Relaxed structures: Pnma LaGaO3(100) on Cmc21 Sr2Nb2O7(010)

1 cell of LaGaO3(100) on 2 of Sr2Nb2O7(010), with [001] along [001]; the film is strained by +3.7% and +1.9% in the plane and −1.9% along its normal. The learned potential PET-MAD placed the film on the substrate, for up to three pairs of terminations. DFT then relaxed up to 6 Å on each side of the interface, with the rest of the substrate held and the rest of the film rigid, and the same atoms of each slab alone.

The interface (14 Ga, 14 La, 16 Nb, 98 O and 16 Sr atoms), relaxed in r2SCAN+rVV10:
158
Lattice="0 5.7132 0 -7.9218 0 0 0 0 57.6" pbc="T T F"
O -7.919 1.044 6.575
O -3.958 1.044 6.575
O -7.919 3.892 6.953
O -3.958 3.892 6.953
Sr -5.94 2.408 7.265
Sr -1.979 2.408 7.265
Nb -7.917 5.456 7.847
Nb -3.957 5.456 7.847
O -5.94 5.666 8.229
O -1.979 5.666 8.229
O -7.92 1.749 9.256
O -3.959 1.749 9.256
O -7.92 4.607 9.801
O -3.959 4.607 9.801
Nb -7.91 2.877 10.711
Nb -3.949 2.877 10.711
Sr -5.936 0.021 10.863
Sr -1.975 0.021 10.863
O -5.94 2.993 10.946
O -1.979 2.993 10.946
O -3.961 1.424 12.053
O 0 1.424 12.053
O -3.961 4.28 12.469
O 0 4.28 12.469
O -5.941 0.142 13.564
O -1.98 0.142 13.564
Sr -5.941 2.875 13.638
Sr -1.98 2.875 13.638
Nb -3.961 0.006 13.815
Nb 0 0.006 13.815
O -3.961 1.74 14.732
O 0 1.74 14.732
O -3.961 4.558 15.235
O 0 4.558 15.235
O -5.941 2.883 16.288
O -1.98 2.883 16.288
Nb -3.961 2.689 16.59
Nb 0 2.689 16.59
O -3.961 1.18 17.602
O 0 1.18 17.602
Sr -5.941 5.352 17.758
Sr -1.98 5.352 17.758
O -3.961 3.9 18.003
O 0 3.9 18.003
O -5.941 1.043 19.844
O -1.98 1.043 19.844
Sr -3.961 2.495 20.089
Sr 0 2.495 20.089
O -5.941 4.036 20.246
O -1.98 4.036 20.246
Nb -5.941 5.546 21.257
Nb -1.98 5.546 21.257
O -3.961 0.026 21.56
O 0 0.026 21.56
O -5.941 1.701 22.612
O -1.98 1.701 22.612
O -5.941 4.597 23.115
O -1.98 4.597 23.115
Nb -5.941 2.863 24.033
Nb -1.98 2.863 24.033
Sr -3.961 0.018 24.209
Sr 0 0.018 24.209
O -3.961 2.998 24.284
O 0 2.998 24.284
O -5.941 1.424 25.379
O -1.98 1.424 25.379
O -5.941 4.28 25.795
O -1.98 4.28 25.795
O -3.962 0.135 26.9
O 0 0.135 26.899
Sr -3.963 2.882 26.971
Sr 0 2.883 26.971
Nb -5.943 0.021 27.133
Nb -1.982 0.025 27.131
O -5.942 1.749 28.041
O -1.981 1.754 28.024
O -5.942 4.597 28.586
O -1.98 4.598 28.586
O -7.916 2.85 29.601
O -3.967 2.85 29.6
Nb -5.941 2.638 29.967
Nb -1.98 2.645 29.961
Sr -3.945 5.336 30.583
Sr -0.016 5.336 30.584
O -5.941 1.069 30.805
O -1.981 1.064 30.765
O -1.981 3.838 31.367
O -5.941 3.861 31.37
O -3.86 5.497 32.931
O -0.102 5.494 32.932
La -5.941 4.444 33.809
La -1.982 4.264 33.925
O -1.98 1.796 34.016
Ga -3.888 1.283 34.058
Ga -0.073 1.281 34.059
O -5.943 1.125 34.152
O -7.706 3.043 34.907
O -4.175 3.044 34.903
O -3.698 0.147 35.581
O -0.267 0.148 35.583
La -5.943 1.359 36.549
O -1.979 3.829 36.597
Ga -3.945 4.212 36.606
Ga -0.016 4.211 36.601
O -5.943 4.553 36.629
La -1.984 1.379 36.764
O -7.656 2.61 37.772
O -4.233 2.611 37.766
O -3.7 5.441 38.169
O -0.25 5.444 38.171
La -5.946 4.194 39.224
Ga -3.959 1.358 39.314
Ga 0 1.356 39.315
O -1.993 1.762 39.266
O -5.928 0.956 39.36
La -1.975 4.232 39.405
O -7.629 2.936 40.512
O -4.257 2.949 40.514
O -3.668 0.077 40.808
O -0.3 0.092 40.807
La -5.935 1.379 41.918
O -1.967 3.813 41.961
Ga -7.92 4.215 42.007
Ga -3.961 4.214 42.008
La -1.986 1.335 42.099
O -5.954 4.619 42.05
O -7.619 2.625 43.21
O -4.253 2.641 43.208
O -3.66 5.482 43.499
O -0.291 5.495 43.501
La -5.946 4.194 44.611
O -5.928 0.956 44.747
Ga -3.959 1.358 44.702
Ga 0 1.356 44.702
O -1.993 1.762 44.654
La -1.975 4.232 44.793
O -7.629 2.936 45.9
O -4.257 2.949 45.902
O -3.66 0.061 46.217
O -0.294 0.058 46.212
La -5.938 1.343 47.257
O -1.977 3.838 47.449
Ga -7.907 4.211 47.428
Ga -3.975 4.213 47.425
O -5.944 4.619 47.432
La -1.981 1.27 47.551
O -7.604 2.584 48.468
O -4.271 2.587 48.468
O -3.709 5.475 49.057
O -0.251 5.478 49.062
Ga -7.819 1.509 50.028
Ga -4.059 1.511 50.029
O -1.985 1.626 49.953
La -5.941 4.146 50.048
O -5.939 0.906 50.146
La -1.981 3.977 50.213
O -7.817 3.092 51.063
O -4.067 3.097 51.066

The strained slab of Pnma LaGaO3(100) alone (14 Ga, 14 La and 42 O atoms), relaxed in r2SCAN+rVV10:
70
Lattice="0 5.7132 0 -7.9218 0 0 0 0 32" pbc="T T F"
O -0.166 5.051 6.958
O -3.887 5.268 6.972
O -1.895 1.664 7.827
La -5.971 4.291 7.804
Ga -0.123 0.965 7.926
O -6.15 0.997 8.005
Ga -3.797 1.096 7.953
La -2.004 4.098 8.011
O -4.203 2.769 8.749
O -7.682 2.966 9.094
O -3.666 0.085 9.569
O -0.343 0.082 9.599
La -5.987 1.427 10.411
O -2.042 3.768 10.604
Ga -0.012 4.177 10.62
O -5.892 4.559 10.579
Ga -3.949 4.254 10.706
La -1.975 1.351 10.784
O -7.648 2.605 11.824
O -4.276 2.614 11.769
O -0.262 5.413 12.178
O -3.662 5.456 12.205
La -5.946 4.179 13.246
Ga -3.959 1.343 13.337
Ga 0.001 1.341 13.337
O -1.993 1.748 13.289
O -5.928 0.942 13.382
La -1.975 4.218 13.428
O -7.629 2.921 14.535
O -4.257 2.934 14.537
O -3.668 0.062 14.83
O -0.3 0.078 14.829
La -5.935 1.364 15.941
O -1.967 3.798 15.984
Ga -7.92 4.2 16.03
Ga -3.961 4.199 16.03
La -1.985 1.321 16.122
O -5.954 4.604 16.073
O -7.619 2.61 17.233
O -4.253 2.626 17.231
O -3.66 5.467 17.522
O -0.291 5.48 17.524
La -5.946 4.179 18.634
Ga -3.959 1.343 18.725
Ga 0.001 1.341 18.725
O -1.993 1.748 18.677
O -5.928 0.942 18.77
La -1.975 4.218 18.816
O -7.629 2.921 19.923
O -4.257 2.934 19.924
O -3.66 0.046 20.239
O -0.294 0.043 20.235
La -5.938 1.328 21.28
Ga -3.975 4.198 21.448
O -1.977 3.824 21.471
Ga -7.907 4.196 21.451
O -5.944 4.604 21.454
La -1.981 1.255 21.574
O -7.604 2.57 22.491
O -4.271 2.572 22.491
O -3.709 5.46 23.079
O -0.251 5.463 23.085
O -1.984 1.611 23.976
Ga -7.819 1.494 24.05
Ga -4.059 1.497 24.051
La -5.941 4.131 24.071
O -5.939 0.891 24.169
La -1.981 3.962 24.236
O -7.817 3.078 25.086
O -4.067 3.082 25.089

The interface (14 Ga, 14 La, 16 Nb, 98 O and 16 Sr atoms), relaxed in r2SCAN+rVV10:
158
Lattice="0 5.7132 0 -7.9218 0 0 0 0 57.6" pbc="T T F"
O -7.919 1.044 6.552
O -3.958 1.044 6.552
O -7.919 3.892 6.93
O -3.958 3.892 6.93
Sr -5.94 2.408 7.241
Sr -1.979 2.408 7.241
Nb -7.917 5.456 7.824
Nb -3.957 5.456 7.824
O -5.94 5.666 8.206
O -1.979 5.666 8.206
O -7.92 1.749 9.233
O -3.959 1.749 9.233
O -7.92 4.607 9.778
O -3.959 4.607 9.778
Nb -7.91 2.877 10.688
Nb -3.949 2.877 10.688
Sr -5.936 0.021 10.84
Sr -1.975 0.021 10.84
O -5.94 2.993 10.923
O -1.979 2.993 10.923
O -3.961 1.424 12.03
O 0 1.424 12.03
O -3.961 4.28 12.445
O 0 4.28 12.445
O -5.941 0.142 13.54
O -1.98 0.142 13.54
Sr -5.941 2.875 13.615
Sr -1.98 2.875 13.615
Nb -3.961 0.006 13.791
Nb 0 0.006 13.791
O -3.961 1.74 14.709
O 0 1.74 14.709
O -3.961 4.558 15.212
O 0 4.558 15.212
O -5.941 2.883 16.265
O -1.98 2.883 16.265
Nb -3.961 2.689 16.567
Nb 0 2.689 16.567
O -3.961 1.18 17.579
O 0 1.18 17.579
Sr -5.941 5.352 17.735
Sr -1.98 5.352 17.735
O -3.961 3.9 17.98
O 0 3.9 17.98
O -5.941 1.043 19.821
O -1.98 1.043 19.821
Sr -3.961 2.495 20.066
Sr 0 2.495 20.066
O -5.941 4.036 20.223
O -1.98 4.036 20.223
Nb -5.941 5.546 21.234
Nb -1.98 5.546 21.234
O -3.961 0.026 21.536
O 0 0.026 21.536
O -5.941 1.701 22.589
O -1.98 1.701 22.589
O -5.941 4.597 23.092
O -1.98 4.597 23.092
Nb -5.941 2.863 24.01
Nb -1.98 2.863 24.01
Sr -3.961 0.018 24.186
Sr 0 0.018 24.186
O -3.961 2.998 24.261
O 0 2.998 24.261
O -5.941 1.424 25.356
O -1.98 1.424 25.356
O -5.941 4.28 25.772
O -1.98 4.28 25.772
O -7.921 0.24 26.81
O -3.961 0.025 26.936
Sr -3.962 2.894 26.914
Sr -0.001 2.879 26.974
Nb -5.959 0.022 27.112
Nb -1.962 0.018 27.11
O -5.863 1.74 28.025
O -2.055 1.739 28.029
O -6.183 4.577 28.538
O -1.737 4.572 28.528
O -7.92 2.426 29.571
O -3.96 3.142 29.554
Nb -5.962 2.721 29.906
Nb -1.998 2.706 29.903
Sr -0.002 0.01 30.644
O -5.637 1.266 30.925
O -2.276 1.254 30.942
Sr -3.969 5.2 30.934
O -1.667 3.943 31.226
O -6.232 3.943 31.26
O -7.889 1.335 32.716
O -3.915 3.891 32.942
La -5.805 2.561 33.59
La -1.8 2.782 33.622
O -5.722 0.159 33.98
O -1.846 5.26 34.035
Ga -7.784 5.668 33.96
Ga -3.825 5.404 34.098
O -7.581 3.86 34.681
O -3.598 1.581 34.782
O -0.002 1.038 35.455
O -4 4.471 35.678
O -5.802 2.406 36.491
Ga -7.774 2.678 36.489
Ga -3.837 2.734 36.496
O -1.813 3.047 36.484
La -1.818 5.546 36.566
La -5.835 5.666 36.617
O -3.594 1.094 37.659
O -7.556 4.226 37.773
O -0.17 1.362 37.934
O -4.043 3.88 38.161
La -1.867 2.728 39.141
O -5.836 0.296 39.184
Ga -7.802 5.605 39.232
Ga -3.842 5.604 39.232
La -5.818 2.767 39.322
O -1.849 5.204 39.277
O -3.55 1.469 40.429
O -0.178 1.483 40.431
O -7.511 4.325 40.725
O -4.143 4.34 40.724
La -1.856 5.626 41.836
O -5.809 2.347 41.878
Ga -7.803 2.748 41.925
Ga -3.841 2.749 41.924
O -1.875 3.153 41.968
La -5.828 5.583 42.016
O -3.54 1.159 43.127
O -0.174 1.175 43.126
O -7.503 4.016 43.416
O -4.134 4.029 43.419
La -1.867 2.728 44.529
O -5.836 0.296 44.571
Ga -7.802 5.605 44.619
Ga -3.842 5.604 44.619
La -5.818 2.767 44.71
O -1.849 5.204 44.664
O -3.55 1.469 45.817
O -0.178 1.483 45.819
O -7.479 4.268 46.008
O -4.206 4.327 46.169
Ga -3.843 2.699 47.257
Ga -7.849 2.807 47.306
La -1.739 5.665 47.293
O -5.791 2.401 47.395
O -1.985 3.236 47.357
La -5.835 5.569 47.468
O -3.6 1.113 48.419
O -7.605 4.316 48.489
O -0.269 1.507 48.627
O -4.138 4.12 49.299
Ga -3.673 0.06 50.042
La -1.937 2.709 49.969
O -6.202 0.241 50.147
La -5.911 2.531 50.083
O -1.777 5.349 50.06
Ga -7.835 5.102 50.185
O -3.784 1.59 51.036
O -7.822 3.449 51.072

The strained slab of Pnma LaGaO3(100) alone (14 Ga, 14 La and 42 O atoms), relaxed in r2SCAN+rVV10:
70
Lattice="0 5.7132 0 -7.9218 0 0 0 0 32" pbc="T T F"
O -7.79 1.982 6.881
O -3.886 3.91 6.925
Ga -7.769 0.34 7.786
O -1.546 5.287 7.829
O -5.883 0.135 7.885
La -5.735 2.771 7.928
La -1.756 2.946 7.853
Ga -3.96 5.442 7.922
O -3.576 1.421 8.667
O -7.441 3.951 9.205
O -0.032 1.122 9.479
O -4.047 4.411 9.554
O -1.884 3.078 10.523
La -1.814 5.601 10.517
O -5.703 2.3 10.582
Ga -7.744 2.69 10.597
La -5.916 5.569 10.62
Ga -3.828 2.777 10.658
O -3.493 1.127 11.732
O -0.194 1.303 11.949
O -7.525 4.124 11.982
O -4.083 3.962 12.182
La -1.858 2.729 13.209
O -5.827 0.298 13.251
O -1.84 5.205 13.345
Ga -7.793 5.607 13.299
Ga -3.833 5.605 13.3
La -5.809 2.768 13.39
O -3.541 1.471 14.497
O -0.169 1.484 14.499
O -7.502 4.326 14.793
O -4.134 4.341 14.792
O -5.8 2.349 15.946
La -1.847 5.627 15.903
Ga -7.794 2.749 15.993
Ga -3.832 2.75 15.992
O -1.866 3.154 16.035
La -5.819 5.584 16.084
O -3.531 1.161 17.195
O -0.165 1.176 17.193
O -7.494 4.017 17.484
O -4.125 4.03 17.486
O -5.827 0.298 18.639
La -1.858 2.729 18.596
O -1.84 5.205 18.732
Ga -7.793 5.607 18.687
Ga -3.833 5.605 18.687
La -5.809 2.768 18.778
O -3.541 1.471 19.885
O -0.169 1.484 19.887
O -7.471 4.269 20.076
O -4.197 4.328 20.237
Ga -3.834 2.7 21.325
Ga -7.84 2.808 21.374
O -1.976 3.237 21.425
La -1.73 5.667 21.361
O -5.782 2.403 21.463
La -5.826 5.57 21.535
O -3.591 1.114 22.487
O -7.596 4.317 22.557
O -0.26 1.508 22.695
O -4.13 4.121 23.367
La -1.928 2.711 24.037
Ga -3.664 0.062 24.11
O -1.768 5.35 24.128
O -6.193 0.242 24.215
La -5.902 2.532 24.151
Ga -7.826 5.103 24.253
O -3.775 1.591 25.104
O -7.813 3.451 25.14
